Relaxed structures: Fm-3m SrF2(110) on R-3m Ba3V2O8(01-12)

2 cells of SrF2(110) on 1 of Ba3V2O8(01-12), with [001] along [2-1-10]; the film is strained by −0.4% and −4.1% in the plane and +2.1% along its normal. The learned potential PET-MAD placed the film on the substrate, for up to three pairs of terminations. DFT then relaxed up to 6 Å on each side of the interface, with the rest of the substrate held and the rest of the film rigid, and the same atoms of each slab alone.

The interface (12 Ba, 36 F, 32 O, 18 Sr and 8 V atoms), relaxed in r2SCAN+rVV10:
106
Lattice="5.7508 0 0 0 7.8337 0 0 0 50.4" pbc="T T F"
O 5.738 6.183 6.992
Ba 2.868 5.485 7.56
O 5.718 1.034 7.8
V 5.741 7.279 8.283
O 1.462 3.849 9.092
O 4.288 3.852 9.096
O 1.448 7.022 9.23
Ba 2.883 1.533 9.322
O 4.303 7.007 9.252
V 0 3.64 9.969
O 0.001 2.114 10.728
Ba 2.877 5.387 11.077
O 0 4.824 11.216
O 2.874 0.279 11.648
Ba 0.001 7.557 11.806
O 2.877 3.012 12.145
V 2.875 1.482 12.871
O 1.476 5.928 13.565
O 4.274 5.928 13.565
Ba 0 3.612 13.707
O 1.476 1.297 13.849
O 4.274 1.297 13.849
V 2.875 5.742 14.543
O 2.875 4.199 15.265
Ba 0 7.494 15.556
O 2.875 6.955 15.759
O 0 2.38 16.165
Ba 2.875 1.841 16.369
O 0 5.136 16.659
V 0 3.593 17.381
O 1.399 0.205 18.075
O 4.352 0.205 18.075
Ba 2.875 5.723 18.218
O 1.399 3.407 18.36
O 4.352 3.407 18.36
V 0 0.019 19.054
O 0.002 6.33 19.796
Ba 2.861 1.779 20.068
O 0.027 1.236 20.259
O 2.823 4.533 20.725
Ba 0.006 3.967 20.92
O 2.979 7.251 21.248
V 2.878 5.712 21.975
O 4.188 2.313 22.408
Ba 5.59 7.819 22.588
O 1.401 2.22 22.809
O 4.332 5.463 22.85
O 1.411 5.575 22.866
V 2.947 2.108 23.571
O 3.235 0.58 24.272
Ba 0.141 4.119 24.638
O 3.054 3.396 24.675
F 1.553 5.543 26.597
F 4.541 5.549 26.602
Sr 3.065 7.641 26.624
F 1.578 1.77 26.78
F 4.535 1.79 26.809
Sr 3.048 3.65 27.038
Sr 0.184 1.685 28.802
Sr 0.183 5.666 28.776
F 1.684 7.567 28.754
F 4.436 7.566 28.753
F 1.604 3.696 28.94
F 4.507 3.701 28.938
F 1.591 1.703 30.904
F 4.532 1.703 30.903
F 1.58 5.656 30.897
F 4.542 5.657 30.899
Sr 3.061 7.592 30.884
Sr 3.061 3.683 30.956
Sr 0.186 1.722 32.984
F 1.659 3.681 32.984
F 4.463 3.68 32.984
Sr 0.186 5.639 32.984
F 1.659 7.598 32.984
F 4.463 7.597 32.984
F 1.588 1.722 35.068
F 4.535 1.723 35.068
Sr 3.062 3.681 35.069
F 1.588 5.638 35.068
F 4.535 5.64 35.068
Sr 3.062 7.598 35.069
Sr 0.186 1.722 37.153
F 1.659 3.681 37.152
F 4.463 3.68 37.152
Sr 0.186 5.639 37.153
F 1.659 7.598 37.152
F 4.463 7.597 37.152
F 1.585 1.721 39.247
F 4.542 1.721 39.247
Sr 3.062 3.681 39.215
F 1.585 5.638 39.247
F 4.542 5.638 39.247
Sr 3.062 7.598 39.215
F 1.66 3.678 41.293
F 4.462 3.678 41.291
F 1.66 7.595 41.293
F 4.462 7.595 41.291
Sr 0.186 1.72 41.38
Sr 0.186 5.637 41.38
Sr 3.062 3.676 43.253
Sr 3.062 7.593 43.253
F 1.669 1.718 43.398
F 4.458 1.718 43.396
F 1.669 5.634 43.398
F 4.458 5.635 43.396

The strained slab of Fm-3m SrF2(110) alone (36 F and 18 Sr atoms), relaxed in r2SCAN+rVV10:
54
Lattice="5.7508 0 0 0 7.8337 0 0 0 30.24" pbc="T T F"
F 1.676 1.729 6.791
F 4.463 1.73 6.79
F 1.675 5.646 6.79
F 4.464 5.646 6.789
Sr 3.069 3.688 6.938
Sr 3.07 7.604 6.936
Sr 0.193 1.73 8.804
Sr 0.193 5.648 8.807
F 1.667 3.689 8.896
F 4.469 3.689 8.896
F 1.666 7.606 8.897
F 4.472 7.606 8.897
F 1.589 1.732 10.944
F 4.547 1.732 10.944
F 1.59 5.65 10.943
F 4.547 5.65 10.944
Sr 3.069 3.69 10.975
Sr 3.068 7.609 10.975
Sr 0.193 1.734 13.037
F 1.665 3.693 13.037
F 4.469 3.691 13.037
Sr 0.193 5.651 13.037
F 1.665 7.609 13.037
F 4.469 7.608 13.037
F 1.594 1.733 15.121
F 4.541 1.734 15.121
Sr 3.068 3.692 15.121
F 1.594 5.65 15.121
F 4.541 5.651 15.121
Sr 3.068 7.609 15.121
Sr 0.193 1.734 17.205
F 1.665 3.693 17.205
F 4.469 3.691 17.205
Sr 0.193 5.651 17.205
F 1.665 7.609 17.205
F 4.469 7.608 17.205
F 1.591 1.732 19.3
F 4.548 1.733 19.299
Sr 3.068 3.692 19.267
F 1.591 5.649 19.3
F 4.548 5.649 19.299
Sr 3.068 7.609 19.267
F 1.666 3.689 21.345
F 4.468 3.689 21.344
F 1.666 7.606 21.345
F 4.468 7.606 21.344
Sr 0.192 1.731 21.432
Sr 0.192 5.648 21.432
Sr 3.068 3.688 23.306
Sr 3.068 7.605 23.306
F 4.464 1.73 23.449
F 4.464 5.646 23.449
F 1.676 1.729 23.451
F 1.676 5.646 23.451
